Relaxed surfaces of Nb (Im-3m)

Miller indices refer to the conventional cell with roughly a = 3.3 Å. A slab's termination, or an adsorbate's site, needn't be the most stable one. Unless it was free, the lattice is the bulk crystal's, which may come from another functional.

A (110) slab (Nb7), relaxed in r2SCAN+rVV10:
7
Lattice="2.8519 0 0 -0.9506 2.6888 0 0 0 28.7515" pbc="T T F"
Nb 0 0 7.479
Nb 0.951 1.344 9.719
Nb 0 0 12.056
Nb 0.951 1.344 14.376
Nb 0 0 16.696
Nb 0.951 1.344 19.032
Nb 0 0 21.273

A (321) slab (Nb18), relaxed in r2SCAN+rVV10:
18
Lattice="2.8519 0 0 -0.9506 7.1139 0 0 0 29.742" pbc="T T F"
Nb 1.88 7.001 7.638
Nb -0.046 4.606 8.284
Nb 0.929 2.051 9.114
Nb 0.964 6.609 10.091
Nb 1.886 4.045 10.886
Nb -0.014 1.552 11.812
Nb 0.018 6.115 12.66
Nb 0.964 3.566 13.545
Nb 1.916 1.024 14.443
Nb 1.887 5.582 15.299
Nb -0.014 3.04 16.197
Nb 0.932 0.491 17.082
Nb 0.965 5.054 17.93
Nb 1.916 2.561 18.856
Nb 1.888 7.111 19.651
Nb 0.022 4.555 20.628
Nb 0.997 2 21.458
Nb 0.972 6.718 22.104

A (310) slab (Nb15), relaxed in r2SCAN+rVV10:
15
Lattice="3.2931 0 0 -1.6466 5.2069 0 0 0 29.3592" pbc="T T F"
Nb 0 0.103 7.603
Nb 0 3.233 8.388
Nb 1.647 1.055 9.455
Nb 1.647 4.167 10.473
Nb 0 2.085 11.56
Nb 0 5.2 12.598
Nb 1.647 3.124 13.636
Nb 0 1.041 14.68
Nb 0 4.165 15.724
Nb 1.647 2.089 16.762
Nb 1.647 5.205 17.799
Nb 0 3.123 18.886
Nb 1.647 1.028 19.904
Nb 1.647 4.057 20.971
Nb 0 1.98 21.756

A (211) slab (Nb12), relaxed in r2SCAN+rVV10:
12
Lattice="2.8519 0 0 0 4.6572 0 0 0 29.5684" pbc="T T F"
Nb 2.641 0 7.587
Nb 0.875 2.329 8.742
Nb 1.811 0 10.073
Nb 2.793 2.329 11.452
Nb 0.94 0 12.758
Nb 1.907 2.329 14.1
Nb 2.846 0 15.468
Nb 0.962 2.329 16.811
Nb 1.96 0 18.116
Nb 0.09 2.329 19.495
Nb 1.027 0 20.827
Nb 2.112 2.329 21.981

A (431) slab (Nb48), relaxed in r2SCAN+rVV10:
48
Lattice="2.8519 0 0 -0.9506 19.3893 0 0 0 30.2799" pbc="T T F"
Nb -0.885 19.291 7.681
Nb 1.861 6.99 8.221
Nb 0.067 16.817 8.198
Nb -0.046 4.521 8.671
Nb 0.937 14.248 8.801
Nb 0.969 1.887 9.317
Nb 1.809 11.669 9.292
Nb -0.03 8.995 9.873
Nb 1.021 18.664 10.105
Nb 0.94 6.361 10.619
Nb 1.945 16.047 10.723
Nb 1.886 3.724 11.21
Nb -0.004 13.444 11.278
Nb 0.894 10.846 11.8
Nb 0.015 1.15 11.983
Nb 1.849 8.257 12.499
Nb 0.05 17.914 12.664
Nb 0.003 5.627 13.129
Nb 0.993 15.291 13.283
Nb 0.968 3.004 13.83
Nb 1.912 12.693 13.845
Nb -0.027 10.105 14.42
Nb 1.941 0.377 14.563
Nb 0.923 7.484 15.048
Nb 1.929 17.125 15.232
Nb 1.861 4.843 15.716
Nb 0.027 14.505 15.86
Nb -0.017 2.216 16.45
Nb 0.94 11.916 16.435
Nb 1.859 9.319 16.997
Nb -0.003 18.982 17.151
Nb -0.05 6.695 17.615
Nb 1.003 16.352 17.781
Nb 0.936 4.07 18.297
Nb 1.958 13.764 18.48
Nb 0.004 11.166 19.002
Nb 1.917 1.496 19.07
Nb 0.907 8.562 19.557
Nb 1.912 18.249 19.661
Nb 1.831 5.945 20.175
Nb 0.03 15.614 20.407
Nb -0.018 3.333 20.963
Nb 1.043 12.941 20.988
Nb 1.915 10.361 21.479
Nb 0.997 0.699 21.609
Nb -0.067 7.793 22.082
Nb 0.991 17.619 22.059
Nb 0.885 5.318 22.599

A (431) slab (Nb24), relaxed in r2SCAN+rVV10:
24
Lattice="2.8519 0 0 0.9506 9.6946 0 0 0 29.6341" pbc="T T F"
Nb 0.983 9.591 7.649
Nb 1.908 7.098 8.136
Nb 2.752 4.564 8.682
Nb 0.966 1.872 9.287
Nb 2.883 8.963 10.06
Nb 0.944 6.329 10.647
Nb 1.866 3.728 11.191
Nb 2.83 1.153 11.949
Nb 1.916 8.214 12.58
Nb 2.872 5.592 13.186
Nb 0.949 3.003 13.839
Nb 1.911 0.388 14.503
Nb 0.941 7.442 15.131
Nb 1.903 4.827 15.795
Nb 2.831 2.238 16.448
Nb 1.887 9.311 17.054
Nb 2.874 6.678 17.685
Nb 0.986 4.102 18.443
Nb 1.908 1.501 18.987
Nb 0.92 8.562 19.574
Nb 1.886 5.958 20.347
Nb 2.952 3.267 20.952
Nb 0.944 0.733 21.498
Nb 2.819 7.934 21.985

A (210) slab (Nb21), relaxed in r2SCAN+rVV10:
21
Lattice="3.2931 0 0 0 7.3636 0 0 0 29.5072" pbc="T T F"
Nb 0 7.32 7.666
Nb 1.647 5.184 8.157
Nb 0 3.047 8.843
Nb 1.647 0.755 9.593
Nb 0 5.89 10.35
Nb 1.647 3.71 11.063
Nb 0 1.51 11.786
Nb 1.647 6.649 12.575
Nb 0 4.416 13.276
Nb 1.647 2.213 14.017
Nb 0 0 14.754
Nb 1.647 5.151 15.49
Nb 0 2.948 16.232
Nb 1.647 0.715 16.933
Nb 0 5.854 17.722
Nb 1.647 3.654 18.444
Nb 0 1.473 19.157
Nb 1.647 6.608 19.914
Nb 0 4.316 20.664
Nb 1.647 2.179 21.35
Nb 0 0.044 21.841

A (210) slab (Nb42), relaxed in r2SCAN+rVV10:
42
Lattice="3.2931 0 0 0 14.7272 0 0 0 30.2436" pbc="T T F"
Nb 0 14.708 7.746
Nb 1.647 5.189 8.327
Nb 1.647 12.566 8.262
Nb 0 3.028 8.885
Nb 0 10.405 8.855
Nb 1.647 8.263 9.479
Nb 1.647 0.743 9.693
Nb 0 5.934 10.251
Nb 0 13.248 10.441
Nb 1.647 3.724 11.047
Nb 1.647 11.036 11.084
Nb 0 8.879 11.702
Nb 0 1.493 11.893
Nb 1.647 6.689 12.452
Nb 1.647 13.978 12.653
Nb 0 4.459 13.246
Nb 0 11.751 13.331
Nb 1.647 2.213 14.042
Nb 1.647 9.563 13.986
Nb 0 7.408 14.674
Nb 0 14.68 14.833
Nb 1.647 5.202 15.411
Nb 1.647 12.473 15.57
Nb 0 2.941 16.202
Nb 0 10.318 16.257
Nb 1.647 8.131 16.912
Nb 1.647 0.696 16.997
Nb 0 5.904 17.591
Nb 0 13.193 17.792
Nb 1.647 3.661 18.35
Nb 1.647 11.003 18.541
Nb 0 1.43 19.197
Nb 0 8.846 19.159
Nb 1.647 6.633 19.803
Nb 1.647 13.947 19.992
Nb 0 4.412 20.551
Nb 0 11.619 20.765
Nb 1.647 2.127 21.358
Nb 1.647 9.477 21.389
Nb 0 14.693 21.916
Nb 0 7.316 21.981
Nb 1.647 5.174 22.497
